Relaxed structures: AlP/AlAs0.5P0.5 on AlAs0.5P0.5(110)

Each layer is strained to the substrate's lattice, and an alloy is one quasirandom cell.

A superlattice of the two layers (Al64As16P48), relaxed in r2SCAN:
128
Lattice="7.8687 0 0 0 11.128 0 0 0 31.0207" pbc="T T T"
P 5.894 4.191 0.949
Al 3.936 5.566 0.937
P 1.975 4.192 0.967
Al 7.868 5.536 0.979
P 1.974 9.73 0.952
P 5.895 9.73 0.959
Al 3.936 11.092 0.992
Al 7.867 11.082 0.99
P 0 1.395 2.874
P 3.934 1.396 2.879
Al 1.97 2.765 2.868
Al 5.899 2.763 2.855
P 0.001 6.956 2.879
P 3.933 6.956 2.863
Al 1.968 8.322 2.863
Al 5.9 8.318 2.866
P 1.966 4.174 4.781
P 5.902 4.173 4.771
Al 0 5.543 4.786
Al 3.934 5.542 4.774
P 1.967 9.739 4.773
P 5.902 9.738 4.776
Al -0.001 11.111 4.783
Al 3.934 11.109 4.786
P -0.001 1.393 6.694
P 3.934 1.392 6.696
Al 1.967 2.762 6.691
Al 5.901 2.763 6.686
P -0.001 6.958 6.695
P 3.934 6.957 6.686
Al 1.967 8.327 6.685
Al 5.901 8.328 6.69
P 1.967 4.177 8.599
P 5.901 4.176 8.596
Al -0.001 5.546 8.606
Al 3.934 5.547 8.601
P 1.967 9.738 8.597
P 5.901 9.736 8.606
Al -0.001 11.107 8.602
Al 3.934 11.108 8.607
P 0 1.395 10.509
P 3.934 1.394 10.519
Al 1.967 2.766 10.508
Al 5.901 2.764 10.506
P 0 6.955 10.522
P 3.934 6.954 10.519
Al 1.967 8.325 10.507
Al 5.901 8.324 10.519
P 1.966 4.175 12.42
P 5.902 4.175 12.415
Al 3.937 5.54 12.434
Al 7.866 5.544 12.437
P 1.967 9.742 12.412
P 5.902 9.741 12.427
Al 3.935 11.105 12.429
Al 7.867 11.107 12.416
P 3.941 1.385 14.341
P 7.862 1.386 14.324
Al 1.968 2.74 14.311
Al 5.9 2.75 14.309
P 3.942 6.973 14.335
P 7.861 6.972 14.342
Al 1.968 8.314 14.305
Al 5.9 8.344 14.346
Al 7.823 11.115 16.242
Al 3.98 0.021 16.286
As 1.974 4.19 16.28
As 5.895 4.188 16.296
Al 3.936 5.643 16.297
Al 7.867 5.63 16.299
As 1.975 9.732 16.293
P 5.893 9.73 16.286
P 3.951 1.371 18.243
As 7.854 1.375 18.247
Al 2.014 2.743 18.243
P 7.854 6.991 18.244
Al 5.9 8.364 18.244
Al 5.857 2.79 18.299
P 3.949 6.99 18.26
Al 1.969 8.316 18.291
As 1.982 4.209 20.19
P 5.886 4.209 20.199
Al 3.981 5.624 20.208
Al 7.821 5.578 20.152
P 1.983 9.722 20.197
P 5.887 9.722 20.196
Al 7.867 11.042 20.199
Al 3.937 11.089 20.153
Al 5.899 2.836 22.129
Al 2.015 8.355 22.131
As 3.949 1.375 22.153
As 7.854 1.375 22.155
Al 1.969 2.792 22.171
P 3.95 6.987 22.162
As 7.856 6.986 22.154
Al 5.856 8.397 22.17
Al 3.938 5.664 24.142
Al 7.82 11.09 24.142
Al 3.982 0.005 24.182
As 1.982 4.204 24.159
As 5.888 4.202 24.16
Al 7.867 5.62 24.184
As 1.981 9.723 24.158
P 5.886 9.721 24.15
P 3.951 1.373 26.117
As 7.855 1.376 26.124
Al 2.017 2.743 26.114
P 3.949 6.991 26.115
P 7.854 6.992 26.114
Al 5.898 8.358 26.104
Al 5.854 2.79 26.161
Al 1.97 8.313 26.159
Al 7.823 5.576 28.012
Al 3.936 11.091 28.023
As 1.982 4.207 28.063
P 5.885 4.206 28.067
Al 3.978 5.625 28.061
P 1.983 9.72 28.072
P 5.887 9.72 28.056
Al 7.868 11.046 28.077
As 3.943 1.382 30.019
As 7.86 1.383 30.034
Al 5.9 2.847 30.017
P 3.942 6.971 30.024
As 7.863 6.972 30.018
Al 2.013 8.366 30.023
Al 5.857 8.38 30.025
Al 1.968 2.812 30.063
